Relaxed structures from a DFT study of these cases:
- TaCl5 adsorbed on a full inhibitor layer of aniline (bound by aniline → C6H6N* + ½ H2; 5.4 per nm²) on bare Cu(111)
- the reaction TaCl5 → TaCl4* + Cl* at a full inhibitor layer of aniline (bound by aniline → C6H6N* + ½ H2; 5.4 per nm²) on bare Cu(111)
- the reaction [C6H6N]* + TaCl5 → Cl* + [C6H6N]TaCl4 at a full inhibitor layer of aniline (bound by aniline → C6H6N* + ½ H2; 5.4 per nm²) on bare Cu(111)
- TaCl5 adsorbed on a full inhibitor layer of aniline (bound by aniline → C6H6N* + ½ H2; 5.4 per nm²), less one molecule per cell, on bare Cu(111)
- the reaction TaCl5 → TaCl4* + Cl* at a full inhibitor layer of aniline (bound by aniline → C6H6N* + ½ H2; 5.4 per nm²), less one molecule per cell, on bare Cu(111)
- the reaction [C6H6N]* + TaCl5 → Cl* + [C6H6N]TaCl4 at a full inhibitor layer of aniline (bound by aniline → C6H6N* + ½ H2; 5.4 per nm²), less one molecule per cell, on bare Cu(111)

They can include metastable forms and reference structures, such as a clean host or a free molecule. Learned potentials proposed many of the starting structures, and made any amorphous part.

A slab (C48Cl5Cu108H48N8Ta), relaxed in r2SCAN+rVV10 with the first 54 atoms held:
218
Lattice="13.0813 0 0 -6.5407 11.3288 0 0 0 30" pbc="T T F"
Cu 2.907 0 6
Cu 7.267 0 6
Cu 11.628 0 6
Cu 0.727 1.259 6
Cu 5.087 1.259 6
Cu 9.448 1.259 6
Cu -1.454 2.518 6
Cu 2.907 2.518 6
Cu 7.267 2.518 6
Cu 0.727 3.776 6
Cu 5.087 3.776 6
Cu 9.448 3.776 6
Cu -1.454 5.035 6
Cu 2.907 5.035 6
Cu 7.267 5.035 6
Cu -3.634 6.294 6
Cu 0.727 6.294 6
Cu 5.087 6.294 6
Cu -1.454 7.553 6
Cu 2.907 7.553 6
Cu 7.267 7.553 6
Cu -3.634 8.811 6
Cu 0.727 8.811 6
Cu 5.087 8.811 6
Cu -5.814 10.07 6
Cu -1.453 10.07 6
Cu 2.907 10.07 6
Cu 1.454 0 8.056
Cu 5.814 0 8.056
Cu 10.174 0 8.056
Cu -0.727 1.259 8.056
Cu 3.634 1.259 8.056
Cu 7.994 1.259 8.056
Cu 1.454 2.518 8.056
Cu 5.814 2.518 8.056
Cu 10.174 2.518 8.056
Cu -0.727 3.776 8.056
Cu 3.634 3.776 8.056
Cu 7.994 3.776 8.056
Cu -2.907 5.035 8.056
Cu 1.454 5.035 8.056
Cu 5.814 5.035 8.056
Cu -0.727 6.294 8.056
Cu 3.634 6.294 8.056
Cu 7.994 6.294 8.056
Cu -2.907 7.553 8.056
Cu 1.454 7.553 8.056
Cu 5.814 7.553 8.056
Cu -5.087 8.811 8.056
Cu -0.727 8.811 8.056
Cu 3.634 8.811 8.056
Cu -2.907 10.07 8.056
Cu 1.454 10.07 8.056
Cu 5.814 10.07 8.056
Cu 8.68 -0.001 10.063
Cu 6.524 1.207 10.091
Cu 2.172 1.278 10.142
Cu 10.898 1.252 10.098
Cu 4.346 2.497 10.088
Cu 8.713 2.518 10.085
Cu 6.488 3.746 10.094
Cu 10.893 3.741 10.09
Cu 2.182 3.776 10.114
Cu 0.015 5.04 10.08
Cu 4.326 5.004 10.135
Cu 8.744 4.992 10.131
Cu -2.225 6.273 10.096
Cu 2.191 6.314 10.123
Cu 6.56 6.271 10.09
Cu 0.022 7.541 10.132
Cu 4.369 7.536 10.079
Cu -2.193 8.786 10.07
Cu 2.171 8.795 10.077
Cu -0.042 10.04 10.13
Cu 4.386 10.037 10.063
Cu -4.354 10.051 10.115
Cu -6.517 11.315 10.099
Cu -2.229 11.302 10.127
Cu -0.021 2.471 10.16
Cu 8.719 7.539 10.154
Cu 6.54 8.744 10.168
Cu -1.435 5.031 12.024
Cu -1.443 7.492 12.043
Cu 2.918 10.154 11.974
Cu 11.633 0.004 12.064
Cu 5.082 1.21 12.071
Cu 9.417 1.22 12.082
Cu 7.253 2.442 12.064
Cu 0.716 3.756 12.078
Cu 7.256 4.921 12.051
Cu 5.124 6.245 12.059
Cu 3.029 7.659 12.129
Cu 7.264 10.011 12.081
Cu 2.824 0.075 12.2
Cu -1.451 2.525 12.234
Cu 2.957 2.605 12.173
Cu 5.114 3.737 12.24
Cu 9.427 3.655 12.237
Cu 2.848 5.163 12.184
Cu 9.435 6.207 12.243
Cu 0.702 6.297 12.238
Cu -3.617 8.779 12.166
Cu 0.793 8.795 12.175
Cu 5.156 8.819 12.227
Cu -1.551 10.024 12.151
Cu 0.675 11.305 12.226
Cu 0.691 1.236 12.284
Cu 7.276 7.431 12.297
N 3.955 3.316 13.823
N 10.768 3.303 13.846
N 1.892 5.998 13.82
N 3.892 8.607 13.762
N -2.624 9.361 13.82
N 0.55 10.061 13.756
N 1.825 0.748 13.881
H 7.232 4.257 13.934
N 8.367 6.748 13.889
H -2.338 4.307 14.036
H -1.513 6.86 14.01
H 2.332 6.889 14.048
H 3.405 9.484 13.961
H -0.352 9.628 13.959
H 3.499 4.19 14.083
H 7.155 9.648 14.1
H -3.061 10.221 14.147
H 5.164 0.895 14.223
H 2.279 1.609 14.176
H 0.714 3.597 14.246
H -4.302 7.607 14.249
H 5.116 6.252 14.346
H 11.613 0.782 14.38
H 8.335 0.986 14.525
C 7.575 4.642 14.901
C 4.323 2.717 15.039
C 8.138 5.919 14.999
C -1.685 7.375 14.962
C 4.295 8.135 15.023
C -2.253 8.654 14.981
C -5.618 10.109 15.046
C 1.082 10.35 15.032
C 1.524 0.041 15.056
C 4.933 1.463 15.129
C 10.905 2.689 15.102
C 1.556 5.421 15.052
C 0.966 4.16 15.151
C 4.898 6.889 15.207
C 8.211 0.253 15.32
C 11.382 1.382 15.261
H 6.975 2.84 15.876
H 0.428 8.482 15.859
C 7.407 3.823 16.006
H 3.609 9.91 16.018
H -0.914 5.727 16.083
C -1.347 6.716 16.135
C 0.875 9.442 16.079
C 4.055 3.4 16.236
H 3.579 4.369 16.194
H 10.255 4.441 16.152
C 1.842 6.11 16.242
H 2.297 7.091 16.193
H 6.794 8.423 16.166
C 4.052 8.932 16.151
C -2.468 9.239 16.237
C 7.242 9.404 16.218
C 1.867 0.581 16.306
C 10.639 3.435 16.259
C 8.5 6.35 16.286
H -2.918 10.22 16.286
C 5.265 0.926 16.365
H 2.344 1.551 16.35
H 0.249 2.623 16.438
C 0.694 3.604 16.389
H -4.145 7.332 16.411
H -0.8 11.287 16.413
C 11.618 0.868 16.527
C 5.208 6.446 16.485
C 8.52 0.587 16.63
H 5.668 5.478 16.611
H 5.47 11.195 16.623
H 8.923 1.567 16.836
C 7.775 4.266 17.271
C 8.317 5.539 17.395
C -1.555 7.318 17.372
C 4.359 8.482 17.423
C -2.119 8.587 17.409
C 1.193 9.78 17.383
C 5 1.615 17.542
C 4.391 2.861 17.466
C 10.873 2.917 17.522
C 1.565 5.55 17.478
C -5.501 9.955 17.451
C -4.927 11.22 17.482
C 0.99 4.288 17.563
C 4.93 7.228 17.601
C 11.375 1.629 17.667
C 1.741 11.026 17.67
H 7.648 3.623 18.133
H 1.007 9.063 18.175
H -1.286 6.796 18.282
H 4.152 9.12 18.275
H 1.889 0.348 18.427
H 4.166 3.427 18.363
H 10.662 3.531 18.391
H 8.645 5.904 18.361
H 1.808 6.109 18.375
H -2.298 9.085 18.355
H 7.393 9.4 18.363
H 5.274 1.182 18.497
H 0.768 3.837 18.522
H 11.579 1.218 18.649
H 5.167 6.865 18.592
H 1.978 11.308 18.689
Cl 6.018 4.873 20.355
Cl -4.16 7.769 20.4
Cl 9.129 4.638 21.194
Ta 7.486 6.284 21.383
Cl 5.845 7.941 21.367
Cl 7.525 6.209 23.635

A slab (C48Cl5Cu108H48N8Ta), relaxed in r2SCAN+rVV10 with the first 54 atoms held:
218
Lattice="13.0813 0 0 -6.5407 11.3288 0 0 0 30" pbc="T T F"
Cu 2.907 0 6
Cu 7.267 0 6
Cu 11.628 0 6
Cu 0.727 1.259 6
Cu 5.087 1.259 6
Cu 9.448 1.259 6
Cu -1.454 2.518 6
Cu 2.907 2.518 6
Cu 7.267 2.518 6
Cu 0.727 3.776 6
Cu 5.087 3.776 6
Cu 9.448 3.776 6
Cu -1.454 5.035 6
Cu 2.907 5.035 6
Cu 7.267 5.035 6
Cu -3.634 6.294 6
Cu 0.727 6.294 6
Cu 5.087 6.294 6
Cu -1.454 7.553 6
Cu 2.907 7.553 6
Cu 7.267 7.553 6
Cu -3.634 8.811 6
Cu 0.727 8.811 6
Cu 5.087 8.811 6
Cu -5.814 10.07 6
Cu -1.453 10.07 6
Cu 2.907 10.07 6
Cu 1.454 0 8.056
Cu 5.814 0 8.056
Cu 10.174 0 8.056
Cu -0.727 1.259 8.056
Cu 3.634 1.259 8.056
Cu 7.994 1.259 8.056
Cu 1.454 2.518 8.056
Cu 5.814 2.518 8.056
Cu 10.174 2.518 8.056
Cu -0.727 3.776 8.056
Cu 3.634 3.776 8.056
Cu 7.994 3.776 8.056
Cu -2.907 5.035 8.056
Cu 1.454 5.035 8.056
Cu 5.814 5.035 8.056
Cu -0.727 6.294 8.056
Cu 3.634 6.294 8.056
Cu 7.994 6.294 8.056
Cu -2.907 7.553 8.056
Cu 1.454 7.553 8.056
Cu 5.814 7.553 8.056
Cu -5.087 8.811 8.056
Cu -0.727 8.811 8.056
Cu 3.634 8.811 8.056
Cu -2.907 10.07 8.056
Cu 1.454 10.07 8.056
Cu 5.814 10.07 8.056
Cu 8.682 0.004 10.065
Cu 6.528 1.212 10.091
Cu 2.173 1.283 10.141
Cu 10.899 1.257 10.099
Cu 4.347 2.502 10.088
Cu 8.716 2.523 10.087
Cu 10.894 3.747 10.091
Cu 2.183 3.78 10.112
Cu 6.49 3.75 10.095
Cu 0.016 5.045 10.078
Cu 4.327 5.007 10.136
Cu 8.746 4.997 10.133
Cu -2.225 6.279 10.096
Cu 2.192 6.319 10.124
Cu 6.56 6.274 10.089
Cu 0.024 7.547 10.134
Cu 4.369 7.541 10.08
Cu -2.193 8.792 10.071
Cu 2.172 8.8 10.081
Cu -0.039 10.045 10.131
Cu 4.387 10.041 10.065
Cu -4.352 10.056 10.115
Cu -6.518 11.321 10.098
Cu -2.228 11.307 10.127
Cu -0.021 2.476 10.159
Cu 8.72 7.544 10.153
Cu 6.539 8.747 10.168
Cu -1.432 5.042 12.023
Cu -1.443 7.502 12.045
Cu 2.92 10.16 11.978
Cu 11.633 0.009 12.065
Cu 5.085 1.218 12.066
Cu 9.418 1.226 12.085
Cu 7.256 2.448 12.066
Cu 0.716 3.764 12.074
Cu 7.257 4.927 12.053
Cu 5.122 6.251 12.057
Cu 3.027 7.664 12.134
Cu 7.263 10.017 12.077
Cu 2.826 0.078 12.202
Cu -1.45 2.533 12.235
Cu 2.958 2.611 12.174
Cu 5.114 3.743 12.243
Cu 9.43 3.665 12.245
Cu 2.846 5.166 12.187
Cu 9.435 6.216 12.246
Cu 0.703 6.305 12.242
Cu -3.616 8.787 12.171
Cu 0.791 8.803 12.185
Cu 5.153 8.822 12.236
Cu -1.552 10.031 12.151
Cu 0.678 11.311 12.23
Cu 0.693 1.243 12.283
Cu 7.274 7.437 12.295
N 3.957 3.325 13.825
N 10.769 3.319 13.846
N 1.886 5.999 13.825
N 3.894 8.605 13.774
N -2.621 9.367 13.83
N 0.544 10.067 13.761
N 1.825 0.753 13.879
H 7.217 4.267 13.939
N 8.36 6.76 13.887
H -2.315 4.323 14.037
H -1.501 6.87 14.015
H 3.403 9.481 13.97
H -0.367 9.653 13.964
H 3.501 4.199 14.085
H 2.329 6.888 14.052
H 7.15 9.655 14.097
H 5.165 0.902 14.224
H 2.283 1.613 14.175
H -4.309 7.618 14.248
H -3.06 10.227 14.157
H 0.713 3.594 14.259
H 11.611 0.793 14.375
H 5.12 6.252 14.369
H 8.333 0.989 14.53
C 7.567 4.654 14.904
C 4.324 2.724 15.041
C 8.131 5.93 14.998
C -1.682 7.38 14.968
C 4.292 8.135 15.037
C -2.255 8.656 14.99
C -5.627 10.117 15.044
C 1.078 10.354 15.037
C 1.52 0.048 15.054
C 4.931 1.469 15.13
C 10.902 2.7 15.1
C 1.549 5.423 15.058
C 0.963 4.161 15.161
C 4.897 6.891 15.227
C 8.208 0.256 15.325
C 11.377 1.393 15.256
H 6.972 2.853 15.888
H 0.422 8.486 15.865
C 7.404 3.838 16.012
H 3.6 9.912 16.025
H -0.914 5.728 16.086
C -1.349 6.716 16.14
C 0.869 9.447 16.084
C 4.054 3.406 16.238
H 3.58 4.376 16.195
H 10.251 4.449 16.155
C 1.835 6.118 16.245
H 2.287 7.099 16.191
H 6.777 8.436 16.167
C 4.043 8.934 16.163
C -2.48 9.235 16.248
C 7.227 9.417 16.216
C 1.863 0.588 16.304
H 2.344 1.556 16.346
C 10.634 3.442 16.259
C 8.496 6.365 16.281
H -2.934 10.214 16.299
C 5.257 0.927 16.366
C 0.691 3.61 16.401
H -4.15 7.348 16.401
H -0.814 11.286 16.415
C 11.61 0.873 16.52
H 0.246 2.629 16.455
C 5.206 6.453 16.507
C 8.513 0.593 16.635
H 5.669 5.487 16.636
H 5.462 11.2 16.613
H 8.913 1.574 16.842
C 7.78 4.283 17.274
C 8.321 5.557 17.394
C -1.567 7.311 17.378
C 4.346 8.487 17.437
C -2.135 8.578 17.418
C 1.188 9.785 17.389
C -5.518 9.969 17.449
C 4.989 1.615 17.544
C 4.383 2.864 17.468
C 10.866 2.919 17.521
C 1.559 5.561 17.483
C -4.936 11.23 17.481
C 0.986 4.299 17.573
C 4.922 7.236 17.62
C 11.37 1.631 17.663
C 1.733 11.033 17.675
H 7.659 3.642 18.138
H 1.002 9.067 18.18
H -1.303 6.785 18.288
H 4.134 9.128 18.287
H 1.878 0.359 18.425
H 4.157 3.428 18.366
H 10.656 3.531 18.392
H 8.649 5.927 18.358
H 1.8 6.125 18.378
H -2.323 9.069 18.367
H 7.366 9.419 18.361
H 5.255 1.179 18.499
H 0.763 3.852 18.534
H 11.573 1.216 18.643
H 5.157 6.876 18.614
H 1.966 11.315 18.695
Cl 6.001 4.778 20.384
Cl -4.375 7.832 20.441
Cl 9.155 4.694 21.068
Ta 7.426 6.219 21.431
Cl 5.689 7.762 21.579
Cl 7.591 6.025 23.672

A slab (C42Cl5Cu108H42N7Ta), relaxed in r2SCAN+rVV10 with the first 54 atoms held:
205
Lattice="13.0813 0 0 -6.5407 11.3288 0 0 0 30" pbc="T T F"
Cu 2.907 0 6
Cu 7.267 0 6
Cu 11.628 0 6
Cu 0.727 1.259 6
Cu 5.087 1.259 6
Cu 9.448 1.259 6
Cu -1.454 2.518 6
Cu 2.907 2.518 6
Cu 7.267 2.518 6
Cu 0.727 3.776 6
Cu 5.087 3.776 6
Cu 9.448 3.776 6
Cu -1.454 5.035 6
Cu 2.907 5.035 6
Cu 7.267 5.035 6
Cu -3.634 6.294 6
Cu 0.727 6.294 6
Cu 5.087 6.294 6
Cu -1.454 7.553 6
Cu 2.907 7.553 6
Cu 7.267 7.553 6
Cu -3.634 8.811 6
Cu 0.727 8.811 6
Cu 5.087 8.811 6
Cu -5.814 10.07 6
Cu -1.453 10.07 6
Cu 2.907 10.07 6
Cu 1.454 0 8.056
Cu 5.814 0 8.056
Cu 10.174 0 8.056
Cu -0.727 1.259 8.056
Cu 3.634 1.259 8.056
Cu 7.994 1.259 8.056
Cu 1.454 2.518 8.056
Cu 5.814 2.518 8.056
Cu 10.174 2.518 8.056
Cu -0.727 3.776 8.056
Cu 3.634 3.776 8.056
Cu 7.994 3.776 8.056
Cu -2.907 5.035 8.056
Cu 1.454 5.035 8.056
Cu 5.814 5.035 8.056
Cu -0.727 6.294 8.056
Cu 3.634 6.294 8.056
Cu 7.994 6.294 8.056
Cu -2.907 7.553 8.056
Cu 1.454 7.553 8.056
Cu 5.814 7.553 8.056
Cu -5.087 8.811 8.056
Cu -0.727 8.811 8.056
Cu 3.634 8.811 8.056
Cu -2.907 10.07 8.056
Cu 1.454 10.07 8.056
Cu 5.814 10.07 8.056
Cu 6.539 1.206 10.1
Cu 10.895 1.225 10.07
Cu 2.174 1.278 10.109
Cu -0.005 2.483 10.099
Cu 4.352 2.496 10.087
Cu 8.713 2.512 10.063
Cu 2.171 3.775 10.102
Cu 6.491 3.752 10.099
Cu 10.903 3.759 10.068
Cu 4.316 4.999 10.133
Cu 8.729 5.036 10.091
Cu 0.007 5.057 10.085
Cu -2.212 6.291 10.108
Cu 2.186 6.312 10.132
Cu 6.551 6.281 10.09
Cu 4.356 7.536 10.092
Cu -2.183 8.797 10.078
Cu 2.173 8.794 10.11
Cu -0.023 10.048 10.149
Cu 4.386 10.024 10.092
Cu -4.365 10.054 10.113
Cu -6.523 11.312 10.104
Cu -2.222 11.305 10.123
Cu 2.152 11.319 10.073
Cu -4.36 7.559 10.156
Cu 0.029 7.557 10.16
Cu 6.527 8.742 10.18
Cu 5.107 6.226 12.049
Cu 2.943 10.137 12.014
Cu 5.106 1.212 12.072
Cu 9.455 1.268 12.083
Cu 7.286 2.47 12.062
Cu 11.597 2.486 12.098
Cu 2.949 2.584 12.143
Cu 0.669 3.741 12.058
Cu 9.465 3.733 12.091
Cu 7.26 4.939 12.051
Cu -1.479 5.003 12.066
Cu -1.43 7.511 12.079
Cu 7.227 9.994 12.102
Cu 5.085 11.318 12.094
Cu 2.803 0.088 12.15
Cu 0.671 1.277 12.223
Cu 5.113 3.734 12.245
Cu 2.792 5.097 12.179
Cu -3.603 6.26 12.234
Cu 0.692 6.32 12.244
Cu 2.986 7.602 12.174
Cu -3.589 8.823 12.166
Cu -1.495 10.047 12.157
Cu 7.271 0.003 12.253
Cu 7.296 7.414 12.292
Cu 0.793 8.833 12.258
Cu 5.129 8.763 12.298
N 1.824 0.765 13.804
N 3.97 3.267 13.804
N -2.613 9.619 13.783
H 8.252 4.105 13.867
N 1.646 5.77 13.884
N 8.493 6.804 13.891
N 3.961 8.222 13.853
N 0.74 10.166 13.861
H -0.553 4.179 13.952
H 5.291 5.83 14.032
H -5.279 9.482 13.999
H -3.058 10.51 14.005
H 3.378 4.044 14.102
H 9.453 0.429 14.181
H 2.232 1.618 14.18
H 2.28 6.488 14.227
H -4.277 7.704 14.249
H 3.511 9.076 14.182
H -0.19 9.882 14.165
H 6.252 1.873 14.278
H -1.516 7.176 14.277
C -5.674 10.086 14.821
C 1.147 0.125 14.853
C -0.09 4.367 14.927
C 8.374 4.548 14.863
C 4.354 2.605 14.991
C 1.039 5.191 15.009
C 8.467 5.936 14.997
C 4.983 6.278 14.983
C 4.313 7.504 15.009
C -2.284 9.057 15.027
C 1.473 10.394 15.038
C 5.563 1.917 15.122
C 2.572 11.262 15.092
C -1.718 7.785 15.163
H 8.387 2.628 15.797
H 6.599 8.382 15.83
H -1.586 3.232 15.947
C 6.771 9.449 15.877
C 0.747 0.846 15.984
H 0.924 1.91 16.023
H 2.604 3.261 16.043
C 8.439 3.698 15.955
C 3.53 2.706 16.121
C -0.688 3.83 16.059
H 5.85 4.668 16.095
H -2.97 10.791 16.112
C 5.316 5.608 16.153
H 0.221 9.111 16.224
C -2.545 9.795 16.196
C 1.049 9.807 16.242
C 9.729 0.239 16.3
H 10.574 0.919 16.303
C 5.944 1.391 16.35
C 1.551 5.451 16.292
C 8.598 6.444 16.299
C 3.997 8.036 16.267
H 3.51 8.997 16.317
H 6.906 0.911 16.445
H 2.422 6.085 16.395
C -1.445 7.264 16.418
H 8.685 7.515 16.446
H -1.043 6.266 16.498
C 0.106 0.211 17.031
C 6.387 10.174 16.998
C 8.575 4.216 17.238
C 3.906 2.167 17.341
C -0.156 4.08 17.32
C 0.97 4.894 17.421
C 8.645 5.597 17.395
C 4.99 6.149 17.392
C 4.331 7.373 17.437
C -2.254 9.274 17.446
C 1.649 10.134 17.447
C 5.125 1.511 17.466
C 2.721 11.024 17.492
C -1.705 8.002 17.567
H 5.892 9.681 17.824
H -0.22 0.815 17.874
H 8.623 3.553 18.094
H 3.244 2.274 18.195
H -0.621 3.667 18.207
H 5.259 5.625 18.3
H -2.458 9.873 18.325
H 5.442 1.103 18.419
H 1.401 5.106 18.394
H 8.754 6.028 18.384
H 4.074 7.825 18.389
H 1.277 9.679 18.359
H 3.195 11.275 18.433
H -1.487 7.581 18.542
Cl 11.302 1.826 20.009
Cl -4.722 10.852 20.058
Cl 1.264 2.65 20.535
Cl 5.305 10.088 20.716
Ta 0.039 0.701 20.879
Cl 0.077 0.78 23.119

A slab (C42Cl5Cu108H42N7Ta), relaxed in r2SCAN+rVV10 with the first 54 atoms held:
205
Lattice="13.0813 0 0 -6.5407 11.3288 0 0 0 30" pbc="T T F"
Cu 2.907 0 6
Cu 7.267 0 6
Cu 11.628 0 6
Cu 0.727 1.259 6
Cu 5.087 1.259 6
Cu 9.448 1.259 6
Cu -1.454 2.518 6
Cu 2.907 2.518 6
Cu 7.267 2.518 6
Cu 0.727 3.776 6
Cu 5.087 3.776 6
Cu 9.448 3.776 6
Cu -1.454 5.035 6
Cu 2.907 5.035 6
Cu 7.267 5.035 6
Cu -3.634 6.294 6
Cu 0.727 6.294 6
Cu 5.087 6.294 6
Cu -1.454 7.553 6
Cu 2.907 7.553 6
Cu 7.267 7.553 6
Cu -3.634 8.811 6
Cu 0.727 8.811 6
Cu 5.087 8.811 6
Cu -5.814 10.07 6
Cu -1.453 10.07 6
Cu 2.907 10.07 6
Cu 1.454 0 8.056
Cu 5.814 0 8.056
Cu 10.174 0 8.056
Cu -0.727 1.259 8.056
Cu 3.634 1.259 8.056
Cu 7.994 1.259 8.056
Cu 1.454 2.518 8.056
Cu 5.814 2.518 8.056
Cu 10.174 2.518 8.056
Cu -0.727 3.776 8.056
Cu 3.634 3.776 8.056
Cu 7.994 3.776 8.056
Cu -2.907 5.035 8.056
Cu 1.454 5.035 8.056
Cu 5.814 5.035 8.056
Cu -0.727 6.294 8.056
Cu 3.634 6.294 8.056
Cu 7.994 6.294 8.056
Cu -2.907 7.553 8.056
Cu 1.454 7.553 8.056
Cu 5.814 7.553 8.056
Cu -5.087 8.811 8.056
Cu -0.727 8.811 8.056
Cu 3.634 8.811 8.056
Cu -2.907 10.07 8.056
Cu 1.454 10.07 8.056
Cu 5.814 10.07 8.056
Cu 6.539 1.205 10.099
Cu 10.895 1.225 10.07
Cu 2.173 1.277 10.111
Cu -0.005 2.482 10.1
Cu 4.352 2.496 10.085
Cu 8.713 2.512 10.063
Cu 2.171 3.775 10.102
Cu 6.491 3.751 10.097
Cu 10.903 3.759 10.069
Cu 4.315 5 10.132
Cu 8.73 5.036 10.09
Cu 0.006 5.057 10.086
Cu -2.213 6.291 10.108
Cu 2.185 6.312 10.133
Cu 6.551 6.281 10.09
Cu 4.355 7.536 10.092
Cu -2.184 8.797 10.079
Cu 2.172 8.794 10.11
Cu -0.024 10.048 10.15
Cu 4.387 10.024 10.092
Cu -4.365 10.055 10.114
Cu -6.522 11.313 10.105
Cu -2.223 11.304 10.123
Cu 2.152 11.319 10.073
Cu -4.36 7.56 10.157
Cu 0.028 7.556 10.16
Cu 6.527 8.742 10.18
Cu 7.259 4.94 12.046
Cu 5.105 6.226 12.047
Cu 2.943 10.136 12.014
Cu 5.105 1.212 12.069
Cu 9.454 1.268 12.082
Cu 7.285 2.468 12.06
Cu 11.596 2.486 12.099
Cu 2.949 2.584 12.142
Cu 0.668 3.741 12.057
Cu 9.464 3.734 12.092
Cu -1.481 5.003 12.067
Cu -1.432 7.512 12.08
Cu 7.227 9.996 12.1
Cu 5.086 11.319 12.094
Cu 2.8 0.09 12.156
Cu 0.671 1.276 12.232
Cu 5.113 3.734 12.239
Cu 2.789 5.098 12.18
Cu -3.606 6.263 12.236
Cu 0.69 6.318 12.249
Cu 2.985 7.6 12.175
Cu -3.591 8.825 12.171
Cu -1.496 10.048 12.159
Cu 7.271 0 12.254
Cu 7.294 7.416 12.295
Cu 0.792 8.831 12.257
Cu 5.129 8.762 12.297
N 1.827 0.774 13.815
N 3.97 3.272 13.8
H 8.183 4.12 13.838
N -2.616 9.627 13.785
N 1.636 5.775 13.896
N 8.483 6.811 13.895
N 3.964 8.215 13.853
N 0.746 10.161 13.864
H -0.539 4.152 13.955
H 5.312 5.832 14.037
H -5.296 9.495 14.009
H -3.062 10.518 14.009
H 3.38 4.054 14.091
H 9.47 0.412 14.158
H 2.237 1.629 14.184
H 2.268 6.495 14.238
H 3.513 9.069 14.181
H -0.182 9.876 14.174
H 6.214 1.807 14.263
H -1.523 7.183 14.272
H -4.286 7.708 14.26
C 8.35 4.545 14.836
C -5.673 10.1 14.839
C 1.163 0.136 14.874
C -0.09 4.357 14.933
C 4.357 2.626 14.992
C 1.027 5.197 15.019
C 8.469 5.93 14.988
C 4.998 6.279 14.987
C 4.32 7.5 15.01
C -2.279 9.066 15.027
C 1.485 10.394 15.035
C 5.544 1.9 15.119
C 2.59 11.256 15.076
C -1.715 7.793 15.159
H 8.365 2.608 15.734
H 6.587 8.402 15.847
H -1.574 3.201 15.944
C 8.441 3.674 15.909
C 6.772 9.468 15.896
C 0.797 0.853 16.02
H 1.006 1.912 16.068
C 3.561 2.784 16.135
H 2.652 3.367 16.06
C -0.689 3.816 16.061
H 5.872 4.677 16.105
H -2.952 10.802 16.119
C 5.332 5.614 16.159
H 0.236 9.127 16.243
C -2.53 9.804 16.198
C 1.067 9.819 16.248
C 9.759 0.239 16.276
H 10.61 0.91 16.265
C 1.521 5.474 16.306
C 8.64 6.413 16.295
C 3.999 8.034 16.266
H 3.51 8.994 16.314
H 6.874 0.875 16.439
C 5.929 1.39 16.351
H 2.381 6.123 16.414
C -1.439 7.268 16.411
H -1.047 6.267 16.487
H 8.738 7.482 16.459
C 6.403 10.195 17.02
C 0.156 0.225 17.074
C 8.634 4.167 17.194
C -0.176 4.083 17.327
C 3.945 2.267 17.361
C 0.936 4.917 17.434
C 8.725 5.544 17.372
C 4.997 6.154 17.397
C 4.333 7.374 17.438
C -2.233 9.28 17.446
C 1.677 10.156 17.446
C 5.139 1.568 17.481
C 2.754 11.04 17.476
C -1.69 8.005 17.563
H 5.888 9.709 17.838
H -0.124 0.806 17.947
H 8.708 3.49 18.037
H 3.308 2.432 18.223
H -0.648 3.671 18.211
H 5.265 5.63 18.306
H -2.425 9.877 18.329
H 5.46 1.172 18.437
H 1.351 5.151 18.408
H 8.884 5.955 18.363
H 4.073 7.828 18.39
H 1.307 9.712 18.364
H 3.236 11.297 18.412
H -1.474 7.584 18.538
Cl 7.188 7.871 19.704
Cl 2.312 0.173 19.904
Cl 5.795 10.662 20.627
Ta -5.18 9.678 20.881
Cl -3.072 8.705 21.075
Cl -5.432 9.663 23.131
